Relaxed structures from a DFT study of Mo at the Σ9 (221)[1-10] symmetric tilt grain boundary in fcc Cu

They can include metastable forms and reference structures, such as a clean host or a free molecule. Learned potentials proposed many of the starting structures, and made any amorphous part.

A periodic cell (Cu159Mo, net moment 1.1 μB), relaxed in r2SCAN with the first 24 atoms held:
160
Lattice="5.0567 7.5851 0 -5.0567 7.5851 0 0 0 24.3459" pbc="T T T"
Cu 0 0.867 0.545
Cu -2.528 8.452 0.545
Cu 0 8.452 0.545
Cu 2.528 8.452 0.545
Cu -1.264 2.915 1.049
Cu 1.264 2.915 1.049
Cu -1.264 10.5 1.049
Cu 1.264 10.5 1.049
Cu -2.529 5.087 1.557
Cu 0 5.087 1.557
Cu 2.529 5.087 1.557
Cu 0 12.672 1.557
Cu -3.793 8.88 22.789
Cu -1.264 8.88 22.789
Cu 1.264 8.88 22.789
Cu 3.793 8.88 22.789
Cu -2.529 6.708 23.297
Cu 0 6.707 23.297
Cu 2.529 6.708 23.297
Cu 0 14.293 23.297
Cu -1.264 4.66 23.801
Cu 1.264 4.66 23.801
Cu -1.264 12.245 23.801
Cu 1.264 12.245 23.801
Cu -3.79 7.145 2.217
Cu -1.26 7.145 2.218
Cu 1.267 7.143 2.214
Cu 3.795 7.143 2.213
Cu 0.008 1.679 2.858
Cu -2.522 9.261 2.859
Cu 0.005 9.263 2.858
Cu 2.535 9.264 2.855
Cu -1.258 3.814 3.385
Cu 1.272 3.814 3.384
Cu -1.258 11.398 3.384
Cu 1.271 11.399 3.385
Cu -2.521 5.911 3.982
Cu 0.008 5.908 3.987
Cu 2.536 5.906 3.985
Cu 0.007 13.493 3.986
Cu -3.782 8.002 4.623
Cu -1.253 8.002 4.625
Cu 1.276 8.001 4.613
Cu 3.803 8.001 4.612
Cu 0.014 2.543 5.188
Cu -2.516 10.126 5.192
Cu 0.011 10.127 5.189
Cu 2.541 10.128 5.188
Cu -1.252 4.659 5.764
Cu 1.28 4.652 5.769
Cu -1.252 12.236 5.769
Cu 1.279 12.244 5.763
Cu 0.017 6.748 6.395
Cu 2.545 6.744 6.388
Cu -2.513 6.755 6.399
Cu 0.015 14.333 6.393
Cu 1.28 8.848 6.975
Cu 3.811 8.849 6.975
Cu -3.774 8.852 6.995
Cu -1.25 8.852 6.996
Cu 0.019 3.391 7.54
Cu 0.017 10.975 7.54
Cu 2.546 10.985 7.535
Cu -2.51 10.971 7.557
Cu -1.248 5.505 8.16
Cu 1.284 5.492 8.166
Cu -1.243 13.077 8.165
Cu 1.288 13.089 8.159
Cu -5.038 7.585 8.791
Cu -2.506 7.599 8.839
Cu 0.027 7.585 8.793
Cu 2.551 7.575 8.781
Cu -1.249 2.131 9.296
Cu 1.294 9.716 9.296
Cu 1.291 2.117 9.353
Cu -1.247 9.701 9.354
Cu -2.504 4.263 9.921
Cu 0.01 4.253 9.902
Cu 2.554 4.254 9.928
Cu 0.04 11.837 9.902
Cu -3.771 6.301 10.596
Cu -1.231 6.302 10.598
Cu 1.292 6.289 10.609
Cu 3.819 6.289 10.609
Cu -0.011 0.902 11.137
Cu 0.066 8.49 11.14
Cu 2.556 8.463 11.106
Mo -2.502 8.502 11.45
Cu -1.262 2.952 11.602
Cu 1.225 3.064 11.624
Cu 1.32 10.537 11.603
Cu -1.169 10.647 11.624
Cu 0.001 6.681 12.695
Cu 2.554 6.725 12.711
Cu 0.05 14.264 12.695
Cu -2.502 6.456 12.753
Cu -1.185 4.566 13.304
Cu 1.306 4.695 13.289
Cu 1.239 12.151 13.305
Cu -1.254 12.278 13.289
Cu 0.041 2.432 13.708
Cu 0.011 10.018 13.71
Cu 2.555 10.021 13.726
Cu -2.503 10.091 13.695
Cu -3.734 7.987 14.326
Cu -1.275 7.988 14.327
Cu 1.274 7.987 14.394
Cu 3.83 7.987 14.394
Cu -2.505 5.844 15.076
Cu 0.012 5.899 15.054
Cu 2.55 5.908 15.063
Cu 0.032 13.483 15.053
Cu -1.235 3.718 15.589
Cu 1.286 3.753 15.573
Cu -1.246 11.338 15.573
Cu 1.275 11.303 15.59
Cu 0.033 1.642 16.15
Cu -2.509 9.243 16.137
Cu 0.006 9.227 16.151
Cu 2.548 9.224 16.165
Cu -3.77 7.159 16.791
Cu -1.253 7.159 16.793
Cu 1.276 7.154 16.811
Cu 3.816 7.154 16.81
Cu -2.513 5.019 17.386
Cu 0.012 5.028 17.379
Cu 2.544 5.03 17.376
Cu 0.019 12.613 17.38
Cu 1.28 2.916 17.945
Cu -1.25 10.501 17.945
Cu -1.249 2.908 17.955
Cu 1.278 10.493 17.956
Cu 0.015 0.834 18.577
Cu -2.517 8.42 18.568
Cu 0.011 8.418 18.578
Cu 2.542 8.416 18.582
Cu -3.779 6.315 19.16
Cu -1.254 6.316 19.161
Cu 1.274 6.312 19.163
Cu 3.806 6.312 19.163
Cu -2.518 4.184 19.733
Cu 0.01 4.182 19.729
Cu 2.539 4.185 19.725
Cu 0.011 11.767 19.73
Cu -1.257 2.096 20.363
Cu 1.272 2.096 20.358
Cu -1.258 9.681 20.358
Cu 1.271 9.681 20.364
Cu -5.049 7.593 20.964
Cu -2.522 7.596 20.963
Cu 0.005 7.593 20.965
Cu 2.535 7.591 20.965
Cu -1.259 5.459 21.489
Cu 1.269 5.458 21.488
Cu -1.259 13.043 21.488
Cu 1.269 13.045 21.488
Cu 0.004 3.344 22.132
Cu -2.526 10.931 22.129
Cu 0.001 10.929 22.133
Cu 2.531 10.93 22.133

A periodic cell (Cu159Mo), relaxed in r2SCAN with the first 24 atoms held:
160
Lattice="5.0567 7.5851 0 -5.0567 7.5851 0 0 0 24.3459" pbc="T T T"
Cu 0 0.867 0.545
Cu -2.528 8.452 0.545
Cu 0 8.452 0.545
Cu 2.528 8.452 0.545
Cu -1.264 2.915 1.049
Cu 1.264 2.915 1.049
Cu -1.264 10.5 1.049
Cu 1.264 10.5 1.049
Cu -2.529 5.087 1.557
Cu 0 5.087 1.557
Cu 2.529 5.087 1.557
Cu 0 12.672 1.557
Cu -3.793 8.88 22.789
Cu -1.264 8.88 22.789
Cu 1.264 8.88 22.789
Cu 3.793 8.88 22.789
Cu -2.529 6.708 23.297
Cu 0 6.707 23.297
Cu 2.529 6.708 23.297
Cu 0 14.293 23.297
Cu -1.264 4.66 23.801
Cu 1.264 4.66 23.801
Cu -1.264 12.245 23.801
Cu 1.264 12.245 23.801
Cu -3.788 7.138 2.215
Cu -1.261 7.138 2.215
Cu 1.268 7.139 2.217
Cu 3.796 7.139 2.219
Cu 0.006 1.668 2.857
Cu -2.522 9.251 2.857
Cu 0.007 9.253 2.857
Cu 2.535 9.255 2.855
Cu -1.257 3.804 3.383
Cu 1.273 3.806 3.377
Cu -1.259 11.391 3.378
Cu 1.273 11.39 3.383
Cu -2.52 5.894 3.989
Cu 0.008 5.894 3.988
Cu 2.536 5.893 3.98
Cu 0.008 13.479 3.989
Cu -3.783 7.98 4.619
Cu -1.251 7.981 4.619
Cu 1.276 7.986 4.618
Cu 3.803 7.987 4.618
Cu 0.02 2.528 5.179
Cu -2.515 10.107 5.182
Cu 0.006 10.114 5.178
Cu 2.542 10.115 5.187
Cu -1.249 4.632 5.771
Cu 1.276 4.628 5.762
Cu -1.247 12.214 5.762
Cu 1.28 12.217 5.772
Cu -2.51 6.717 6.401
Cu 0.018 6.72 6.399
Cu 2.547 6.706 6.385
Cu 0.019 14.305 6.402
Cu -3.767 8.827 6.975
Cu -1.253 8.828 6.975
Cu 1.274 8.833 6.972
Cu 3.819 8.831 6.973
Cu 0.013 3.357 7.541
Cu 0.024 10.942 7.541
Cu -2.51 10.952 7.537
Cu 2.548 10.95 7.557
Cu 1.264 5.431 8.174
Cu -1.251 5.454 8.183
Cu -1.22 13.016 8.177
Cu 1.295 13.038 8.184
Cu -4.999 7.548 8.796
Cu -2.507 7.549 8.789
Cu -0.015 7.547 8.791
Mo 2.55 7.546 8.856
Cu -1.223 2.14 9.335
Cu 1.295 2.113 9.309
Cu -1.249 9.699 9.309
Cu 1.268 9.726 9.335
Cu 2.553 4.225 9.949
Cu -2.502 4.234 9.966
Cu 0.028 4.236 9.956
Cu 0.023 11.82 9.956
Cu -3.764 6.276 10.64
Cu -1.244 6.275 10.64
Cu 1.278 6.245 10.696
Cu 3.829 6.243 10.696
Cu 0.028 0.868 11.122
Cu -2.497 8.456 11.115
Cu 0.034 8.452 11.118
Cu 2.56 8.496 11.238
Cu -1.219 2.949 11.641
Cu 1.297 2.916 11.632
Cu -1.237 10.5 11.632
Cu 1.28 10.532 11.642
Cu -2.511 6.743 12.734
Cu 0.003 6.739 12.75
Cu 2.545 6.71 12.762
Cu 0.032 14.324 12.752
Cu -1.251 4.685 13.23
Cu 1.272 4.67 13.225
Cu -1.238 12.255 13.225
Cu 1.285 12.27 13.231
Cu 0.022 2.497 13.741
Cu -2.506 10.091 13.739
Cu 0.023 10.084 13.741
Cu 2.551 10.089 13.732
Cu -3.774 8.041 14.415
Cu -1.247 8.04 14.414
Cu 1.286 8.038 14.41
Cu 3.807 8.038 14.411
Cu -2.513 5.916 15.045
Cu 0.019 5.913 15.047
Cu 0.012 13.498 15.048
Cu 2.544 5.906 15.05
Cu -1.246 3.781 15.565
Cu 1.277 3.774 15.566
Cu -1.245 11.36 15.566
Cu 1.28 11.366 15.565
Cu 0.013 1.688 16.18
Cu -2.513 9.277 16.178
Cu 0.018 9.274 16.179
Cu 2.544 9.28 16.176
Cu -3.781 7.18 16.805
Cu -1.251 7.18 16.804
Cu 1.277 7.18 16.806
Cu 3.804 7.18 16.806
Cu 2.541 5.048 17.371
Cu -2.516 5.052 17.374
Cu 0.014 5.053 17.375
Cu 0.011 12.637 17.374
Cu -1.251 2.947 17.956
Cu 1.274 2.944 17.958
Cu -1.253 10.528 17.958
Cu 1.275 10.531 17.955
Cu 0.009 0.855 18.583
Cu -2.52 8.44 18.579
Cu 0.01 8.44 18.582
Cu 2.538 8.442 18.579
Cu -3.784 6.332 19.162
Cu -1.255 6.332 19.162
Cu 1.274 6.332 19.163
Cu 3.799 6.332 19.162
Cu -2.52 4.203 19.732
Cu 0.009 4.204 19.733
Cu 2.536 4.204 19.732
Cu 0.008 11.789 19.732
Cu -1.259 2.112 20.36
Cu 1.269 2.111 20.363
Cu -1.259 9.696 20.363
Cu 1.27 9.697 20.361
Cu 0.003 0.018 20.965
Cu -2.524 7.604 20.965
Cu 0.007 7.604 20.966
Cu 2.534 7.606 20.965
Cu -1.26 5.468 21.489
Cu 1.269 5.469 21.49
Cu -1.26 13.054 21.49
Cu 1.268 13.053 21.489
Cu 0.001 3.349 22.131
Cu -2.527 10.935 22.132
Cu 0.002 10.934 22.132
Cu 2.53 10.934 22.133

A periodic cell (Cu159Mo, net moment 0.6 μB), relaxed in r2SCAN with the first 24 atoms held:
160
Lattice="5.0567 7.5851 0 -5.0567 7.5851 0 0 0 24.3459" pbc="T T T"
Cu 0 0.867 0.545
Cu -2.528 8.452 0.545
Cu 0 8.452 0.545
Cu 2.528 8.452 0.545
Cu -1.264 2.915 1.049
Cu 1.264 2.915 1.049
Cu -1.264 10.5 1.049
Cu 1.264 10.5 1.049
Cu -2.529 5.087 1.557
Cu 0 5.087 1.557
Cu 2.529 5.087 1.557
Cu 0 12.672 1.557
Cu -3.793 8.88 22.789
Cu -1.264 8.88 22.789
Cu 1.264 8.88 22.789
Cu 3.793 8.88 22.789
Cu -2.529 6.708 23.297
Cu 0 6.707 23.297
Cu 2.529 6.708 23.297
Cu 0 14.293 23.297
Cu -1.264 4.66 23.801
Cu 1.264 4.66 23.801
Cu -1.264 12.245 23.801
Cu 1.264 12.245 23.801
Cu -3.79 7.137 2.214
Cu -1.261 7.135 2.21
Cu 1.268 7.137 2.214
Cu 3.796 7.136 2.211
Cu 0.006 1.666 2.855
Cu -2.521 9.246 2.854
Cu 0.006 9.247 2.854
Cu 2.535 9.252 2.855
Cu -1.257 3.797 3.383
Cu 1.271 3.796 3.381
Cu -1.258 11.382 3.368
Cu 1.27 11.381 3.383
Cu -2.519 5.885 3.983
Cu 0.008 5.886 3.983
Cu 2.535 5.885 3.979
Cu 0.01 13.47 3.98
Cu -3.781 7.974 4.611
Cu -1.253 7.967 4.614
Cu 1.275 7.974 4.611
Cu 3.804 7.976 4.607
Cu 0.014 2.516 5.186
Cu -2.511 10.096 5.173
Cu 0.008 10.096 5.173
Cu 2.542 10.101 5.186
Cu -1.251 12.201 5.744
Cu -1.249 4.621 5.77
Cu 1.277 4.62 5.767
Cu 1.28 12.205 5.769
Cu -2.513 6.701 6.395
Cu 0.02 6.702 6.395
Cu 2.546 6.706 6.378
Cu 0.016 14.292 6.379
Cu -3.775 8.804 6.965
Cu -1.246 8.797 6.969
Cu 1.283 8.806 6.965
Cu 3.811 8.816 6.967
Cu 0.019 3.352 7.548
Cu -2.513 10.919 7.515
Cu 0.022 10.92 7.515
Cu 2.548 10.937 7.548
Cu -1.242 13.003 8.129
Cu -1.241 5.449 8.181
Cu 1.285 5.448 8.178
Cu 1.29 13.033 8.181
Cu -2.507 7.53 8.791
Cu 0.025 7.53 8.791
Cu 2.564 7.516 8.774
Cu 0.011 15.1 8.775
Cu -1.239 2.08 9.31
Cu 1.276 2.057 9.292
Cu 1.302 9.642 9.293
Cu -1.24 9.654 9.292
Cu 2.519 4.137 9.883
Cu -2.488 4.198 9.948
Cu 0.015 4.199 9.948
Cu 0.064 11.722 9.885
Cu 1.261 6.244 10.648
Cu -1.237 6.263 10.631
Mo 3.82 6.15 10.696
Cu -3.734 6.243 10.651
Cu 0.048 0.856 11.104
Cu 2.545 8.441 11.105
Cu -2.483 8.464 11.126
Cu 0.019 8.465 11.125
Cu -1.233 2.889 11.638
Cu 1.293 2.922 11.624
Cu 1.297 10.507 11.624
Cu -1.234 10.558 11.61
Cu -2.493 6.747 12.743
Cu 0.01 6.746 12.741
Cu 2.519 6.783 12.792
Cu 0.053 14.374 12.793
Cu -1.241 4.675 13.204
Cu 1.295 4.692 13.206
Cu -1.241 12.31 13.214
Cu 1.278 12.28 13.203
Cu 0.036 2.518 13.741
Cu -2.495 10.107 13.728
Cu 0.017 10.109 13.728
Cu 2.543 10.105 13.741
Cu -3.749 8.064 14.444
Cu -1.241 8.056 14.413
Cu 1.265 8.065 14.442
Cu 3.813 8.065 14.44
Cu -2.508 5.92 15.037
Cu 0.02 5.921 15.037
Cu 2.545 5.928 15.062
Cu 0.022 13.513 15.062
Cu -1.244 3.789 15.559
Cu 1.289 3.793 15.557
Cu -1.245 11.379 15.56
Cu 1.278 11.378 15.554
Cu 0.021 1.708 16.185
Cu -2.502 9.298 16.188
Cu 0.01 9.298 16.187
Cu 2.545 9.295 16.185
Cu -3.775 7.191 16.811
Cu -1.248 7.19 16.803
Cu 1.277 7.192 16.811
Cu 3.808 7.192 16.818
Cu -2.513 5.059 17.367
Cu 0.015 5.059 17.368
Cu 2.545 5.058 17.376
Cu 0.013 12.642 17.376
Cu -1.25 2.956 17.96
Cu 1.279 2.955 17.956
Cu -1.25 10.542 17.97
Cu 1.277 10.541 17.956
Cu 0.012 0.865 18.586
Cu -2.517 8.448 18.583
Cu 0.012 8.449 18.582
Cu 2.54 8.451 18.585
Cu -3.782 6.336 19.16
Cu -1.253 6.336 19.161
Cu 1.275 6.336 19.16
Cu 3.803 6.337 19.167
Cu -2.519 4.21 19.733
Cu 0.01 4.21 19.733
Cu 2.536 4.21 19.735
Cu 0.01 11.796 19.735
Cu -1.257 2.118 20.366
Cu 1.272 2.118 20.363
Cu -1.258 9.699 20.365
Cu 1.27 9.703 20.363
Cu 0.007 0.024 20.966
Cu -2.524 7.606 20.964
Cu 0.007 7.607 20.964
Cu 2.534 7.609 20.966
Cu -1.259 5.47 21.49
Cu 1.269 5.473 21.491
Cu -1.259 13.055 21.492
Cu 1.269 13.057 21.49
Cu 0.004 3.351 22.135
Cu -2.526 10.936 22.134
Cu 0.002 10.937 22.133
Cu 2.53 10.937 22.135

A periodic cell (Cu159Mo), relaxed in r2SCAN with the first 24 atoms held:
160
Lattice="5.0567 7.5851 0 -5.0567 7.5851 0 0 0 24.3459" pbc="T T T"
Cu 0 0.867 0.545
Cu -2.528 8.452 0.545
Cu 0 8.452 0.545
Cu 2.528 8.452 0.545
Cu -1.264 2.915 1.049
Cu 1.264 2.915 1.049
Cu -1.264 10.5 1.049
Cu 1.264 10.5 1.049
Cu -2.529 5.087 1.557
Cu 0 5.087 1.557
Cu 2.529 5.087 1.557
Cu 0 12.672 1.557
Cu -3.793 8.88 22.789
Cu -1.264 8.88 22.789
Cu 1.264 8.88 22.789
Cu 3.793 8.88 22.789
Cu -2.529 6.708 23.297
Cu 0 6.707 23.297
Cu 2.529 6.708 23.297
Cu 0 14.293 23.297
Cu -1.264 4.66 23.801
Cu 1.264 4.66 23.801
Cu -1.264 12.245 23.801
Cu 1.264 12.245 23.801
Cu -3.789 7.139 2.217
Cu -1.262 7.139 2.218
Cu 1.268 7.139 2.214
Cu 3.796 7.139 2.213
Cu -2.522 9.259 2.849
Cu 0.007 1.669 2.859
Cu 0.006 9.255 2.86
Cu 2.536 9.256 2.858
Cu -1.257 3.804 3.384
Cu 1.271 3.803 3.385
Cu -1.256 11.387 3.386
Cu 1.272 11.389 3.385
Cu -2.52 5.892 3.987
Cu 0.008 5.894 3.984
Cu 2.537 5.894 3.982
Cu 0.008 13.478 3.985
Cu -3.776 7.99 4.612
Cu -1.258 7.99 4.613
Cu 1.277 7.984 4.616
Cu 3.805 7.984 4.615
Cu 0.014 2.527 5.191
Cu -2.516 10.114 5.188
Cu 0.013 10.112 5.193
Cu 2.543 10.112 5.19
Cu -1.248 4.629 5.774
Cu 1.279 4.632 5.77
Cu -1.251 12.217 5.771
Cu 1.276 12.214 5.774
Cu -2.511 6.714 6.391
Cu 0.009 6.722 6.382
Cu 2.546 6.72 6.392
Cu 0.026 14.306 6.383
Cu -3.773 8.828 6.97
Cu -1.247 8.829 6.971
Cu 1.282 8.826 6.976
Cu 3.814 8.827 6.975
Cu 0.02 3.369 7.558
Cu 2.549 10.948 7.552
Cu -2.508 10.954 7.569
Cu 0.022 10.954 7.561
Cu -1.247 5.451 8.183
Cu 1.275 5.46 8.172
Cu -1.231 13.043 8.173
Cu 1.292 13.035 8.183
Cu -2.506 7.545 8.763
Cu 0.021 7.542 8.762
Cu 2.552 7.551 8.778
Cu 0.025 15.127 8.761
Cu -1.243 2.097 9.313
Cu 1.273 2.08 9.314
Cu -1.223 9.666 9.315
Cu 1.294 9.682 9.313
Cu -2.502 4.202 9.961
Cu 0.002 4.213 9.992
Cu 0.051 11.8 9.998
Mo 2.555 4.221 10.075
Cu -3.754 6.272 10.609
Cu -1.249 6.272 10.609
Cu 1.259 6.326 10.61
Cu 3.852 6.326 10.612
Cu 0.025 0.851 11.101
Cu -2.497 8.415 11.095
Cu 0.04 8.437 11.1
Cu 2.561 8.448 11.119
Cu 1.265 2.817 11.709
Cu -1.242 2.887 11.656
Cu -1.204 10.398 11.708
Cu 1.303 10.472 11.656
Cu -2.51 6.705 12.724
Cu 0.004 6.718 12.72
Cu 2.547 6.695 12.701
Cu 0.034 14.301 12.719
Cu -1.25 4.658 13.234
Cu 1.278 4.662 13.181
Cu -1.241 12.246 13.176
Cu 1.286 12.242 13.234
Cu 0.002 2.502 13.792
Cu -2.505 10.099 13.781
Cu 0.044 10.087 13.794
Cu 2.552 10.08 13.76
Cu -3.774 8.031 14.394
Cu -1.244 8.031 14.395
Cu 1.29 8.012 14.39
Cu 3.807 8.013 14.388
Cu -2.512 5.913 15.039
Cu 0.019 5.905 15.03
Cu 2.546 5.896 15.018
Cu 0.015 13.489 15.029
Cu -1.251 3.78 15.581
Cu 1.278 3.784 15.569
Cu -1.243 11.37 15.569
Cu 1.286 11.367 15.582
Cu 0.013 1.677 16.18
Cu -2.512 9.27 16.173
Cu 0.019 9.261 16.18
Cu 2.544 9.264 16.169
Cu -3.781 7.174 16.798
Cu -1.25 7.175 16.798
Cu 1.279 7.17 16.793
Cu 3.806 7.17 16.793
Cu 0.012 5.05 17.374
Cu -2.515 5.053 17.375
Cu 2.542 5.052 17.365
Cu 0.015 12.635 17.374
Cu -1.252 2.94 17.957
Cu 1.275 2.941 17.953
Cu -1.251 10.526 17.954
Cu 1.277 10.525 17.957
Cu 0.01 0.85 18.58
Cu -2.518 8.438 18.574
Cu 0.01 8.435 18.58
Cu 2.539 8.435 18.573
Cu -3.782 6.33 19.161
Cu -1.255 6.33 19.161
Cu 1.273 6.328 19.157
Cu 3.804 6.328 19.157
Cu -2.52 4.202 19.73
Cu 0.009 4.201 19.732
Cu 2.537 4.202 19.724
Cu 0.009 11.786 19.733
Cu -1.26 2.109 20.361
Cu 1.271 2.11 20.361
Cu -1.259 9.695 20.36
Cu 1.271 9.693 20.36
Cu 0.005 0.017 20.965
Cu -2.523 7.604 20.963
Cu 0.006 7.602 20.965
Cu 2.534 7.601 20.961
Cu -1.26 5.468 21.488
Cu 1.269 5.467 21.488
Cu -1.259 13.052 21.488
Cu 1.269 13.052 21.489
Cu 0.002 3.349 22.131
Cu -2.526 10.937 22.13
Cu 0.002 10.933 22.131
Cu 2.53 10.935 22.131

A periodic cell (Cu159Mo), relaxed in r2SCAN with the first 24 atoms held:
160
Lattice="5.0567 7.5851 0 -5.0567 7.5851 0 0 0 24.3459" pbc="T T T"
Cu 0 0.867 0.545
Cu -2.528 8.452 0.545
Cu 0 8.452 0.545
Cu 2.528 8.452 0.545
Cu -1.264 2.915 1.049
Cu 1.264 2.915 1.049
Cu -1.264 10.5 1.049
Cu 1.264 10.5 1.049
Cu -2.529 5.087 1.557
Cu 0 5.087 1.557
Cu 2.529 5.087 1.557
Cu 0 12.672 1.557
Cu -3.793 8.88 22.789
Cu -1.264 8.88 22.789
Cu 1.264 8.88 22.789
Cu 3.793 8.88 22.789
Cu -2.529 6.708 23.297
Cu 0 6.707 23.297
Cu 2.529 6.708 23.297
Cu 0 14.293 23.297
Cu -1.264 4.66 23.801
Cu 1.264 4.66 23.801
Cu -1.264 12.245 23.801
Cu 1.264 12.245 23.801
Cu -3.791 7.139 2.212
Cu -1.261 7.138 2.193
Cu 1.268 7.14 2.214
Cu 3.796 7.141 2.217
Cu 0.006 1.672 2.859
Cu -2.523 9.255 2.853
Cu 0.008 9.255 2.854
Cu 2.537 9.257 2.86
Cu -1.258 3.803 3.384
Cu 1.27 3.807 3.38
Cu -1.257 11.394 3.376
Cu 1.272 11.392 3.38
Cu -2.515 5.901 3.973
Cu 0.003 5.901 3.974
Cu 2.537 5.901 3.985
Cu 0.009 13.486 3.984
Cu -3.782 7.989 4.618
Cu -1.254 7.98 4.591
Cu 1.276 7.989 4.62
Cu 3.804 7.99 4.623
Cu 0.014 2.528 5.192
Cu -2.518 10.117 5.172
Cu 0.013 10.119 5.173
Cu 2.54 10.113 5.192
Cu -1.25 4.637 5.765
Cu 1.269 4.647 5.753
Cu -1.25 12.232 5.76
Cu 1.288 12.231 5.753
Cu -2.515 6.72 6.384
Cu 0.019 6.721 6.384
Cu 2.545 6.728 6.399
Cu 0.018 14.313 6.399
Cu -1.246 8.814 6.928
Cu -3.773 8.836 6.985
Cu 1.282 8.837 6.987
Cu 3.811 8.834 6.986
Cu 0.012 3.382 7.548
Cu -2.524 10.971 7.516
Cu 0.034 10.97 7.516
Cu 2.556 10.968 7.548
Cu -1.243 5.471 8.172
Cu 1.291 5.46 8.174
Cu 1.28 13.045 8.172
Cu -1.242 13.05 8.181
Cu -2.528 7.534 8.783
Cu 0.045 7.535 8.784
Cu 2.561 7.557 8.794
Cu 0.013 15.142 8.794
Cu -1.24 2.119 9.317
Cu 1.252 2.115 9.321
Mo -1.24 9.696 9.338
Cu 1.326 9.701 9.324
Cu -2.495 4.253 9.962
Cu 0.019 4.253 9.961
Cu 2.537 4.273 9.968
Cu 0.044 11.858 9.969
Cu -3.759 6.318 10.619
Cu -1.238 6.312 10.611
Cu 1.284 6.319 10.619
Cu 3.82 6.298 10.628
Cu 0.02 0.875 11.147
Cu 2.572 8.461 11.146
Cu -2.517 8.462 11.21
Cu 0.053 8.463 11.21
Cu -1.233 2.93 11.626
Cu 1.291 2.93 11.632
Cu 1.299 10.517 11.635
Cu -1.232 10.561 11.691
Cu -2.505 6.656 12.735
Cu 0.014 6.657 12.734
Cu 2.537 6.7 12.726
Cu 0.032 14.284 12.727
Cu -1.244 4.63 13.252
Cu 1.29 4.644 13.256
Cu 1.279 12.228 13.258
Cu -1.244 12.268 13.292
Cu 0.026 2.47 13.731
Cu 2.551 10.055 13.732
Cu -2.503 10.07 13.754
Cu 0.024 10.071 13.756
Cu -3.764 8.009 14.389
Cu -1.245 8.004 14.393
Cu 1.276 8.009 14.388
Cu 3.813 8.004 14.4
Cu -2.506 5.891 15.057
Cu 0.013 5.891 15.055
Cu 2.54 5.905 15.059
Cu 0.024 13.491 15.06
Cu -1.247 3.75 15.576
Cu 1.279 3.758 15.576
Cu -1.247 11.342 15.587
Cu 1.285 11.343 15.577
Cu 0.018 1.663 16.167
Cu -2.512 9.248 16.172
Cu 0.016 9.247 16.171
Cu 2.544 9.248 16.167
Cu -3.776 7.166 16.807
Cu -1.25 7.164 16.81
Cu 1.275 7.165 16.806
Cu 3.807 7.166 16.81
Cu -2.515 5.035 17.38
Cu 0.012 5.035 17.379
Cu 2.543 5.036 17.378
Cu 0.012 12.621 17.379
Cu -1.252 2.924 17.956
Cu 1.277 2.927 17.953
Cu -1.252 10.509 17.96
Cu 1.276 10.512 17.953
Cu 0.011 0.843 18.581
Cu -2.519 8.428 18.583
Cu 0.01 8.427 18.584
Cu 2.538 8.428 18.58
Cu -3.783 6.319 19.162
Cu -1.255 6.32 19.165
Cu 1.274 6.32 19.162
Cu 3.802 6.321 19.165
Cu -2.52 4.191 19.733
Cu 0.009 4.191 19.733
Cu 2.538 4.193 19.733
Cu 0.008 11.777 19.733
Cu -1.258 2.102 20.364
Cu 1.27 2.104 20.362
Cu -1.258 9.687 20.366
Cu 1.27 9.689 20.362
Cu 0.006 0.013 20.966
Cu -2.524 7.597 20.966
Cu 0.006 7.597 20.966
Cu 2.534 7.598 20.966
Cu -1.261 5.462 21.49
Cu 1.269 5.463 21.489
Cu -1.259 13.048 21.49
Cu 1.268 13.047 21.489
Cu 0.002 3.346 22.134
Cu -2.526 10.932 22.134
Cu 0.002 10.932 22.133
Cu 2.531 10.931 22.135
